Relaxed structures: F-43m BeS(110) on Fd-3m Si(111)

4 cells of BeS(110) on 5 of Si(111), with [1-10] along [1-21]; the film is strained by −1.3% and −3.3% in the plane and +1.1% along its normal. The learned potential PET-MAD placed the film on the substrate, for up to three pairs of terminations. DFT then relaxed up to 6 Å on each side of the interface, with the rest of the substrate held and the rest of the film rigid, and the same atoms of each slab alone.

The strained slab of F-43m BeS(110) alone (44 Be and 44 S atoms), relaxed in r2SCAN+rVV10:
88
Lattice="0 6.6516 0 -9.6007 -3.3258 0 0 0 30.72" pbc="T T F"
S -9.443 -0.459 6.566
S -4.642 -0.459 6.566
S -9.443 2.867 6.566
S -4.642 2.867 6.566
Be -8.468 -2.122 7.056
Be -8.468 1.204 7.056
Be -3.667 1.204 7.056
Be -3.667 4.53 7.056
Be -5.742 -0.458 8.349
Be -5.742 2.867 8.349
Be -0.941 2.867 8.349
Be -0.941 6.193 8.349
S -6.971 -2.121 8.427
S -6.971 1.204 8.427
S -2.17 1.204 8.427
S -2.17 4.53 8.427
S -9.382 -0.459 10.138
S -4.582 -0.459 10.138
S -9.382 2.867 10.138
S -4.582 2.867 10.138
Be -8.153 -2.122 10.167
Be -8.153 1.204 10.167
Be -3.353 1.204 10.167
Be -3.353 4.53 10.167
S -6.971 -2.121 11.882
Be -5.746 -0.46 11.882
S -6.971 1.205 11.882
S -2.171 1.204 11.882
Be -5.746 2.866 11.882
Be -0.946 2.866 11.882
S -2.171 4.53 11.882
Be -0.946 6.192 11.882
Be -8.146 -2.122 13.62
S -9.371 -0.458 13.621
S -4.571 -0.458 13.621
Be -8.146 1.203 13.62
Be -3.346 1.203 13.62
S -9.371 2.867 13.621
S -4.571 2.867 13.621
Be -3.346 4.529 13.62
S -6.971 -2.121 15.359
Be -5.746 -0.46 15.359
S -6.971 1.205 15.359
S -2.171 1.204 15.359
Be -5.746 2.866 15.359
Be -0.946 2.866 15.359
S -2.171 4.53 15.359
Be -0.946 6.192 15.359
Be -8.146 -2.122 17.098
S -9.371 -0.458 17.098
S -4.571 -0.458 17.098
Be -8.146 1.203 17.098
Be -3.346 1.203 17.098
S -9.371 2.867 17.098
S -4.571 2.867 17.098
Be -3.346 4.529 17.098
S -6.971 -2.121 18.837
Be -5.746 -0.46 18.837
S -6.971 1.205 18.837
S -2.171 1.204 18.837
Be -5.746 2.866 18.837
Be -0.946 2.866 18.837
S -2.171 4.53 18.837
Be -0.946 6.192 18.837
Be -8.152 -2.123 20.545
Be -8.152 1.203 20.545
Be -3.352 1.203 20.545
Be -3.352 4.529 20.545
S -9.38 -0.46 20.581
S -4.58 -0.46 20.581
S -9.38 2.866 20.581
S -4.58 2.866 20.581
S -6.97 -2.123 22.284
S -6.97 1.203 22.284
S -2.17 1.203 22.284
S -2.17 4.529 22.284
Be -5.744 -0.461 22.355
Be -5.744 2.865 22.355
Be -0.944 2.865 22.355
Be -0.944 6.191 22.355
Be -8.489 -2.125 23.632
Be -8.489 1.201 23.632
Be -3.689 1.201 23.632
Be -3.689 4.527 23.632
S -9.451 -0.462 24.143
S -4.651 -0.462 24.143
S -9.451 2.864 24.143
S -4.651 2.864 24.143
